Relaxed structures from a DFT study of AlH(CH3) adsorbed on Al-terminated Al3Ti(110)

They can include metastable forms and reference structures, such as a clean host or a free molecule. Learned potentials proposed many of the starting structures, and made any amorphous part.

A slab (Al67CH4Ti18), relaxed in rev-vdW-DF2 with the first 48 atoms held:
90
Lattice="10.842 0 0 -2.7105 12.9145 0 0 0 25" pbc="T T F"
Al 1.355 2.152 6
Al 4.066 2.152 6
Al 6.776 2.152 6
Al 9.487 2.152 6
Al -1.355 6.457 6
Al 1.355 6.457 6
Al 4.066 6.457 6
Al 6.776 6.457 6
Al -1.355 10.762 6
Al 1.355 10.762 6
Al 4.066 10.762 6
Al 6.776 10.762 6
Al 0 0 7.355
Ti 2.711 0 7.355
Al 5.421 0 7.355
Ti 8.132 0 7.355
Ti 0 4.305 7.355
Al 2.71 4.305 7.355
Ti 5.421 4.305 7.355
Al 8.132 4.305 7.355
Al 0 8.61 7.355
Ti 2.711 8.61 7.355
Al 5.421 8.61 7.355
Ti 8.131 8.61 7.355
Al 1.355 2.152 8.71
Al 4.066 2.152 8.71
Al 6.776 2.152 8.71
Al 9.487 2.152 8.71
Al -1.355 6.457 8.71
Al 1.355 6.457 8.71
Al 4.066 6.457 8.71
Al 6.776 6.457 8.71
Al -1.355 10.762 8.71
Al 1.355 10.762 8.71
Al 4.066 10.762 8.71
Al 6.776 10.762 8.71
Ti 0 0 10.066
Al 2.711 0 10.066
Ti 5.421 0 10.066
Al 8.132 0 10.066
Al 0 4.305 10.066
Ti 2.71 4.305 10.066
Al 5.421 4.305 10.066
Ti 8.132 4.305 10.066
Ti 0 8.61 10.066
Al 2.711 8.61 10.066
Ti 5.421 8.61 10.066
Al 8.131 8.61 10.066
Al 4.069 2.149 11.409
Al 1.357 2.151 11.408
Al 6.776 2.152 11.408
Al 9.489 2.152 11.41
Al 1.356 6.453 11.383
Al 4.063 6.454 11.403
Al 6.771 6.464 11.4
Al 9.48 6.462 11.43
Al -1.358 10.76 11.413
Al 1.35 10.761 11.408
Al 4.062 10.765 11.409
Al 6.775 10.771 11.386
Ti 8.125 0.004 12.784
Ti 0.014 4.306 12.78
Ti 5.425 4.305 12.78
Ti 2.701 8.606 12.782
Ti 8.109 8.615 12.769
Ti -0.004 12.908 12.791
Al -0.002 8.563 12.927
Al 5.392 8.619 12.916
Al 5.415 0 12.969
Al 2.722 4.287 12.954
Al 8.14 4.319 12.993
Al 8.124 12.912 12.977
Al 1.405 6.441 14.023
Al 6.743 6.446 14.025
Al 6.736 10.775 14.012
Al 1.349 2.155 14.061
Al 4.067 2.151 14.065
Al 6.78 2.152 14.06
Al 9.49 2.159 14.064
Al 4.072 6.461 14.057
Al 1.346 10.748 14.061
Al -1.35 10.756 14.051
Al 4.048 10.758 14.065
Al -1.281 6.386 14.188
Al 8.314 8.383 15.419
H -1.351 7.018 15.794
C 7.778 8.812 17.266
H 6.902 9.479 17.279
H 7.527 7.899 17.827
H 8.596 9.32 17.802

A slab (Al67CH4Ti18), relaxed in rev-vdW-DF2 with the first 48 atoms held:
90
Lattice="10.842 0 0 -2.7105 12.9145 0 0 0 25" pbc="T T F"
Al 1.355 2.152 6
Al 4.066 2.152 6
Al 6.776 2.152 6
Al 9.487 2.152 6
Al -1.355 6.457 6
Al 1.355 6.457 6
Al 4.066 6.457 6
Al 6.776 6.457 6
Al -1.355 10.762 6
Al 1.355 10.762 6
Al 4.066 10.762 6
Al 6.776 10.762 6
Al 0 0 7.355
Ti 2.711 0 7.355
Al 5.421 0 7.355
Ti 8.132 0 7.355
Ti 0 4.305 7.355
Al 2.71 4.305 7.355
Ti 5.421 4.305 7.355
Al 8.132 4.305 7.355
Al 0 8.61 7.355
Ti 2.711 8.61 7.355
Al 5.421 8.61 7.355
Ti 8.131 8.61 7.355
Al 1.355 2.152 8.71
Al 4.066 2.152 8.71
Al 6.776 2.152 8.71
Al 9.487 2.152 8.71
Al -1.355 6.457 8.71
Al 1.355 6.457 8.71
Al 4.066 6.457 8.71
Al 6.776 6.457 8.71
Al -1.355 10.762 8.71
Al 1.355 10.762 8.71
Al 4.066 10.762 8.71
Al 6.776 10.762 8.71
Ti 0 0 10.066
Al 2.711 0 10.066
Ti 5.421 0 10.066
Al 8.132 0 10.066
Al 0 4.305 10.066
Ti 2.71 4.305 10.066
Al 5.421 4.305 10.066
Ti 8.132 4.305 10.066
Ti 0 8.61 10.066
Al 2.711 8.61 10.066
Ti 5.421 8.61 10.066
Al 8.131 8.61 10.066
Al 1.357 2.152 11.409
Al 4.066 2.154 11.41
Al 6.779 2.156 11.407
Al 9.489 2.152 11.409
Al 6.774 6.448 11.389
Al 1.351 6.458 11.406
Al 4.063 6.454 11.411
Al 9.484 6.461 11.409
Al -1.362 10.757 11.431
Al 1.356 10.766 11.383
Al 4.063 10.766 11.402
Al 6.771 10.755 11.397
Ti 2.724 -0.001 12.779
Ti 8.136 0 12.781
Ti -0.006 4.311 12.791
Ti 5.414 4.302 12.785
Ti 2.701 8.614 12.781
Ti 8.108 8.604 12.769
Al 5.392 8.598 12.916
Al -0.003 8.659 12.925
Al 5.433 0.018 12.952
Al 2.703 4.303 12.972
Al 8.124 4.31 12.973
Al -2.703 12.9 12.994
Al 6.732 6.442 14.014
Al -1.352 6.466 14.049
Al 1.404 10.781 14.023
Al 6.744 10.77 14.023
Al 1.355 2.147 14.063
Al 4.061 2.147 14.063
Al 6.78 2.153 14.063
Al 9.489 2.156 14.061
Al 1.346 6.471 14.059
Al 4.047 6.461 14.067
Al 4.072 10.756 14.054
Al -1.281 10.837 14.19
Al 8.313 8.836 15.42
H -1.351 10.199 15.794
H 6.893 7.747 17.277
C 7.773 8.409 17.266
H 8.586 7.898 17.805
H 7.525 9.324 17.826

A slab (Al67CH4Ti18), relaxed in rev-vdW-DF2 with the first 48 atoms held:
90
Lattice="10.842 0 0 -2.7105 12.9145 0 0 0 25" pbc="T T F"
Al 1.355 2.152 6
Al 4.066 2.152 6
Al 6.776 2.152 6
Al 9.487 2.152 6
Al -1.355 6.457 6
Al 1.355 6.457 6
Al 4.066 6.457 6
Al 6.776 6.457 6
Al -1.355 10.762 6
Al 1.355 10.762 6
Al 4.066 10.762 6
Al 6.776 10.762 6
Al 0 0 7.355
Ti 2.711 0 7.355
Al 5.421 0 7.355
Ti 8.132 0 7.355
Ti 0 4.305 7.355
Al 2.71 4.305 7.355
Ti 5.421 4.305 7.355
Al 8.132 4.305 7.355
Al 0 8.61 7.355
Ti 2.711 8.61 7.355
Al 5.421 8.61 7.355
Ti 8.131 8.61 7.355
Al 1.355 2.152 8.71
Al 4.066 2.152 8.71
Al 6.776 2.152 8.71
Al 9.487 2.152 8.71
Al -1.355 6.457 8.71
Al 1.355 6.457 8.71
Al 4.066 6.457 8.71
Al 6.776 6.457 8.71
Al -1.355 10.762 8.71
Al 1.355 10.762 8.71
Al 4.066 10.762 8.71
Al 6.776 10.762 8.71
Ti 0 0 10.066
Al 2.711 0 10.066
Ti 5.421 0 10.066
Al 8.132 0 10.066
Al 0 4.305 10.066
Ti 2.71 4.305 10.066
Al 5.421 4.305 10.066
Ti 8.132 4.305 10.066
Ti 0 8.61 10.066
Al 2.711 8.61 10.066
Ti 5.421 8.61 10.066
Al 8.131 8.61 10.066
Al 9.491 2.148 11.404
Al 1.355 2.152 11.409
Al 4.061 2.163 11.398
Al 6.782 2.152 11.427
Al -1.356 6.455 11.411
Al 1.358 6.456 11.409
Al 4.064 6.454 11.408
Al 6.777 6.455 11.409
Al 1.344 10.749 11.393
Al -1.36 10.766 11.402
Al 4.07 10.756 11.412
Al 6.785 10.768 11.386
Al 2.706 12.874 12.749
Ti 2.717 0.004 12.805
Ti 8.131 0.001 12.802
Ti 0.005 4.302 12.785
Ti 5.427 4.307 12.777
Ti 2.709 8.6 12.773
Ti 8.139 8.609 12.773
Al 2.713 4.321 12.95
Al 0.005 0.009 12.964
Al 8.143 4.319 12.966
Al -0.001 8.573 12.954
Al 5.434 8.572 12.974
Al 4.083 2.193 14.042
Al -1.345 10.746 14.049
Al 1.356 10.719 14.027
Al 6.807 10.744 14.019
Al 1.366 2.16 14.067
Al 6.785 2.182 14.086
Al 9.499 2.17 14.052
Al 4.072 6.448 14.067
Al 6.789 6.444 14.069
Al -1.35 6.452 14.072
Al 1.362 6.458 14.067
Al 4.082 10.672 14.159
Al 2.984 12.823 15.326
H 3.954 11.378 15.739
C 5.032 0.339 17.137
H 4.287 1.148 17.119
H 1.859 12.36 17.583
H 5.873 0.651 17.774

A slab (Al67CH4Ti18), relaxed in rev-vdW-DF2 with the first 48 atoms held:
90
Lattice="10.842 0 0 -2.7105 12.9145 0 0 0 25" pbc="T T F"
Al 1.355 2.152 6
Al 4.066 2.152 6
Al 6.776 2.152 6
Al 9.487 2.152 6
Al -1.355 6.457 6
Al 1.355 6.457 6
Al 4.066 6.457 6
Al 6.776 6.457 6
Al -1.355 10.762 6
Al 1.355 10.762 6
Al 4.066 10.762 6
Al 6.776 10.762 6
Al 0 0 7.355
Ti 2.711 0 7.355
Al 5.421 0 7.355
Ti 8.132 0 7.355
Ti 0 4.305 7.355
Al 2.71 4.305 7.355
Ti 5.421 4.305 7.355
Al 8.132 4.305 7.355
Al 0 8.61 7.355
Ti 2.711 8.61 7.355
Al 5.421 8.61 7.355
Ti 8.131 8.61 7.355
Al 1.355 2.152 8.71
Al 4.066 2.152 8.71
Al 6.776 2.152 8.71
Al 9.487 2.152 8.71
Al -1.355 6.457 8.71
Al 1.355 6.457 8.71
Al 4.066 6.457 8.71
Al 6.776 6.457 8.71
Al -1.355 10.762 8.71
Al 1.355 10.762 8.71
Al 4.066 10.762 8.71
Al 6.776 10.762 8.71
Ti 0 0 10.066
Al 2.711 0 10.066
Ti 5.421 0 10.066
Al 8.132 0 10.066
Al 0 4.305 10.066
Ti 2.71 4.305 10.066
Al 5.421 4.305 10.066
Ti 8.132 4.305 10.066
Ti 0 8.61 10.066
Al 2.711 8.61 10.066
Ti 5.421 8.61 10.066
Al 8.131 8.61 10.066
Al 1.359 2.15 11.392
Al 4.059 2.156 11.415
Al 6.772 2.154 11.409
Al 9.489 2.152 11.41
Al -1.353 6.457 11.411
Al 1.359 6.461 11.393
Al 4.059 6.453 11.414
Al 6.771 6.455 11.41
Al -1.355 10.761 11.403
Al 1.358 10.769 11.406
Al 4.064 10.761 11.404
Al 6.771 10.758 11.399
Ti 5.421 4.305 12.797
Ti 2.717 8.628 12.774
Ti 8.12 8.632 12.765
Ti 0.007 12.898 12.776
Ti 5.41 12.89 12.763
Ti 0.007 4.305 12.946
Al 2.724 4.306 12.921
Al 8.097 4.305 12.879
Al 0.01 8.678 12.918
Al 8.139 12.848 12.916
Al 5.416 8.621 12.961
Al 2.708 12.899 12.963
Al 1.384 2.055 14.019
Al 1.384 6.557 14.019
Al 9.429 1.934 14.051
Al 4.068 2.148 14.066
Al 6.758 2.14 14.067
Al 4.067 6.465 14.067
Al 6.76 6.466 14.068
Al 9.431 6.674 14.053
Al -1.356 10.762 14.069
Al 1.359 10.769 14.07
Al 4.059 10.758 14.062
Al 6.765 10.758 14.06
H 0.537 4.3 14.733
Al 9.662 4.303 15.281
C 9.351 4.309 17.221
H 8.273 4.317 17.439
H 9.788 3.413 17.689
H -1.042 5.2 17.685
